Relaxed structures: GaAs0.25P0.75/In0.0625Al0.9375As on In0.1875Ga0.8125P(001)

Each layer is strained to the substrate's lattice, and an alloy is one quasirandom cell.

Bulk In0.0625Al0.9375As, strained in its (001) plane (In0.0625Al0.9375As), relaxed in r2SCAN+rVV10:
{"group": "P-4m2", "cell": {"a": 7.805, "c": 11.71}, "sites": [["Al", "1a", 0, 0, 0], ["Al", "1c", 0.5, 0.5, 0.5], ["Al", "1d", 0, 0, 0.5], ["Al", "2g", 0, 0.5, 0.0003], ["Al", "2g", 0, 0.5, 0.4999], ["Al", "8l", 0.2475, 0.2486, 0.748], ["As", "4j", 0, 0.2485, 0.3768], ["As", "4j", 0, 0.2503, 0.8753], ["As", "4k", 0.2377, 0.5, 0.1326], ["As", "4k", 0.2497, 0.5, 0.6247], ["In", "1b", 0.5, 0.5, 0]]}

A superlattice of the two layers (22 Al, 30 As, 24 Ga, 2 In and 18 P atoms), relaxed in r2SCAN:
96
Lattice="7.805 0 0 0 7.805 0 0 0 33.9564" pbc="T T T"
Ga 3.947 7.794 0.643
Ga 7.759 0.002 0.655
Ga 3.904 3.916 0.729
Ga 7.803 3.901 0.71
As 1.957 7.8 2.035
P 5.846 7.799 2.039
P 1.952 3.91 2.06
P 5.853 3.908 2.06
Ga 5.813 1.948 3.384
Ga 1.994 1.99 3.421
Ga 1.95 5.818 3.444
Ga 5.853 5.855 3.409
P 3.911 1.956 4.791
As 7.797 1.954 4.789
P 3.909 5.848 4.768
P 7.797 5.849 4.769
Ga 3.91 3.917 6.132
Ga 3.903 7.79 6.124
Ga 7.797 3.955 6.165
Ga -0.001 7.75 6.156
P 1.956 3.926 7.487
P 5.848 3.926 7.489
P 1.955 7.78 7.483
P 5.85 7.779 7.484
Ga 1.947 1.947 8.788
Ga 5.857 1.953 8.78
Ga 5.85 5.848 8.865
Ga 1.954 5.856 8.872
As 3.907 1.948 10.21
As 7.799 1.954 10.226
P 7.799 5.847 10.225
P 3.908 5.854 10.206
Ga 7.804 3.946 11.634
Ga 3.904 3.955 11.586
Ga 3.942 7.75 11.591
Ga 7.763 7.757 11.61
P 5.825 3.923 12.949
P 1.98 3.927 12.952
As 1.961 7.78 12.994
P 5.842 7.778 12.987
Ga 2.015 2.012 14.322
Ga 5.793 1.966 14.282
Ga 5.833 5.83 14.348
Ga 1.973 5.791 14.392
As 7.795 2.053 15.65
P 3.915 1.961 15.735
P 7.794 5.75 15.668
P 3.914 5.843 15.76
Al 3.905 0.004 17.097
Al 3.916 3.899 17.117
Al 7.792 3.941 17.15
In 0.001 7.769 17.142
As 1.959 3.909 18.578
As 5.846 3.909 18.602
As 2.064 0 18.668
As 5.744 0 18.67
Al 1.964 1.973 20.061
Al 5.843 1.968 20.07
Al 1.974 5.837 20.068
Al 5.832 5.842 20.077
As 0.003 1.953 21.505
As 3.901 1.963 21.526
As 3.901 5.845 21.54
As 0.003 5.855 21.502
Al 0.001 0 22.963
Al 3.901 0.004 22.969
Al 0.001 3.905 22.962
Al 3.902 3.9 22.97
As 1.951 0.001 24.422
As 5.854 0.001 24.422
As 1.96 3.903 24.407
As 5.845 3.903 24.406
Al 1.97 1.961 25.862
Al 5.835 1.962 25.864
Al 1.97 5.845 25.862
Al 5.835 5.844 25.863
As 3.901 1.946 27.349
As 0.001 2.043 27.258
As 0.001 5.763 27.259
As 3.901 5.861 27.349
In -0.001 0.002 28.818
Al 3.902 0.001 28.818
Al 0.005 3.902 28.795
Al 3.897 3.903 28.799
As 5.856 3.901 30.241
As 1.948 3.901 30.264
As 2.05 0.002 30.371
As 5.754 0.002 30.37
Al 5.838 1.989 31.748
Al 5.844 5.817 31.74
Al 1.966 1.977 31.764
Al 1.96 5.829 31.757
As 3.911 1.987 33.216
As 7.796 1.969 33.183
As 3.911 5.819 33.194
As 7.796 5.837 33.185
